Relaxed structures: Fm-3m KCl(110) on R-3m RbSmSe2(10-14)

3 cells of KCl(110) on 2 of RbSmSe2(10-14), with [1-10] along [1-210]; the film is strained by −0.3% and −2.8% in the plane and +1.8% along its normal. The learned potential PET-MAD placed the film on the substrate, for up to three pairs of terminations. DFT then relaxed up to 6 Å on each side of the interface, with the rest of the substrate held and the rest of the film rigid, and the same atoms of each slab alone.

The interface (27 Cl, 27 K, 12 Rb, 24 Se and 12 Sm atoms), relaxed in r2SCAN+rVV10:
102
Lattice="4.289 0 0 0 18.6629 0 0 0 50.4" pbc="T T F"
Se 0.001 2.338 6.748
Se 0.001 11.67 6.748
Rb 2.149 8.867 6.774
Rb 2.149 18.198 6.774
Sm 2.143 4.131 7.216
Se 4.288 6.13 7.192
Sm 2.143 13.463 7.216
Se 4.288 15.461 7.192
Rb 4.288 1.467 10.036
Se 2.143 4.208 9.962
Rb 4.288 10.798 10.036
Se 2.143 13.539 9.962
Sm 4.287 6.205 10.061
Sm 4.287 15.536 10.061
Se 2.142 8.131 10.274
Se 2.142 17.462 10.274
Se 0 6.077 12.956
Se 0 15.408 12.956
Rb 2.144 3.417 13.16
Sm 2.144 8.083 13.16
Rb 2.144 12.749 13.16
Sm 2.144 17.415 13.16
Se 0 0.758 13.365
Se 0 10.089 13.365
Se 2.144 8.048 16.104
Se 2.144 17.38 16.104
Sm 0 0.723 16.309
Rb 0 5.389 16.309
Sm 0 10.055 16.309
Rb 0 14.72 16.309
Se 2.144 2.729 16.513
Se 2.144 12.061 16.513
Se 0.003 0.638 19.265
Se 0.003 9.993 19.29
Sm 2.148 2.565 19.403
Se 0.004 4.646 19.426
Rb 2.148 7.403 19.428
Sm 2.148 11.968 19.513
Rb 2.148 16.669 19.481
Se 0.004 13.978 19.647
Sm 0.006 4.69 22.148
Se 2.151 2.747 22.325
Se 2.15 12.013 22.492
Sm 0.006 14.103 22.526
Se 2.151 6.522 22.717
Se 2.151 16.028 22.747
Rb 0.009 0.196 23.121
Rb 0.009 9.213 23.051
Cl 0.008 13.971 25.431
Cl 2.159 0.878 25.707
K 2.161 5.446 25.737
K 2.155 11.641 25.783
Cl 2.164 8.579 25.868
K 2.158 16.508 25.877
K 0.015 1.552 27.762
Cl 0.017 4.903 27.846
K 0.019 8.133 27.991
Cl 0.016 11.188 28.109
Cl 0.016 17.065 28.109
K 0.02 14.126 28.388
Cl 2.162 1.728 30.196
K 2.162 4.804 30.197
Cl 2.163 7.914 30.269
K 2.162 10.994 30.315
K 2.162 17.328 30.296
Cl 2.163 14.145 30.414
K 0.018 1.71 32.533
Cl 0.018 4.82 32.533
K 0.018 7.931 32.533
Cl 0.018 11.041 32.533
K 0.018 14.151 32.533
Cl 0.018 17.262 32.533
Cl 2.162 1.71 34.779
K 2.162 4.82 34.779
Cl 2.162 7.931 34.779
K 2.162 11.041 34.779
Cl 2.162 14.151 34.779
K 2.162 17.262 34.779
K 0.018 1.71 37.026
Cl 0.018 4.82 37.026
K 0.018 7.931 37.026
Cl 0.018 11.041 37.026
K 0.018 14.151 37.026
Cl 0.018 17.262 37.026
Cl 2.162 1.71 39.272
K 2.162 4.82 39.272
Cl 2.162 7.931 39.272
K 2.162 11.041 39.272
Cl 2.162 14.151 39.272
K 2.162 17.262 39.272
K 0.022 1.712 41.549
Cl 0.016 4.822 41.539
K 0.022 7.933 41.549
Cl 0.016 11.043 41.539
K 0.022 14.154 41.549
Cl 0.016 17.264 41.539
Cl 2.17 1.707 43.728
K 2.158 4.818 43.675
Cl 2.17 7.928 43.728
K 2.158 11.039 43.675
Cl 2.17 14.149 43.728
K 2.158 17.26 43.675

The strained slab of Fm-3m KCl(110) alone (27 Cl and 27 K atoms), relaxed in r2SCAN+rVV10:
54
Lattice="4.289 0 0 0 18.6629 0 0 0 32" pbc="T T F"
Cl 2.179 14.16 7.048
Cl 2.185 1.718 7.057
K 2.165 4.83 7.118
Cl 2.171 7.935 7.051
K 2.154 11.045 7.12
K 2.163 17.272 7.118
K 0.039 1.722 9.235
K 0.023 7.94 9.228
K 0.033 14.166 9.224
Cl 0.019 4.833 9.265
Cl 0.013 11.05 9.265
Cl 0.017 17.274 9.264
Cl 2.163 1.721 11.514
K 2.166 4.83 11.529
Cl 2.166 7.936 11.514
K 2.162 11.052 11.529
Cl 2.168 14.159 11.507
K 2.159 17.273 11.53
K 0.02 1.712 13.756
Cl 0.02 4.822 13.756
K 0.02 7.933 13.756
Cl 0.02 11.043 13.756
K 0.02 14.154 13.756
Cl 0.02 17.264 13.756
Cl 2.164 1.712 16.003
K 2.164 4.822 16.003
Cl 2.164 7.933 16.003
K 2.164 11.043 16.003
Cl 2.164 14.154 16.003
K 2.164 17.264 16.003
K 0.02 1.712 18.249
Cl 0.02 4.822 18.249
K 0.02 7.933 18.249
Cl 0.02 11.043 18.249
K 0.02 14.154 18.249
Cl 0.02 17.264 18.249
Cl 2.164 1.712 20.496
K 2.164 4.822 20.496
Cl 2.164 7.933 20.496
K 2.164 11.043 20.496
Cl 2.164 14.154 20.496
K 2.164 17.264 20.496
K 0.025 1.714 22.773
Cl 0.018 4.824 22.763
K 0.025 7.935 22.773
Cl 0.018 11.045 22.763
K 0.025 14.156 22.773
Cl 0.018 17.266 22.763
K 2.16 4.82 24.898
K 2.16 11.041 24.898
K 2.16 17.262 24.898
Cl 2.172 1.709 24.952
Cl 2.172 7.93 24.952
Cl 2.172 14.151 24.952
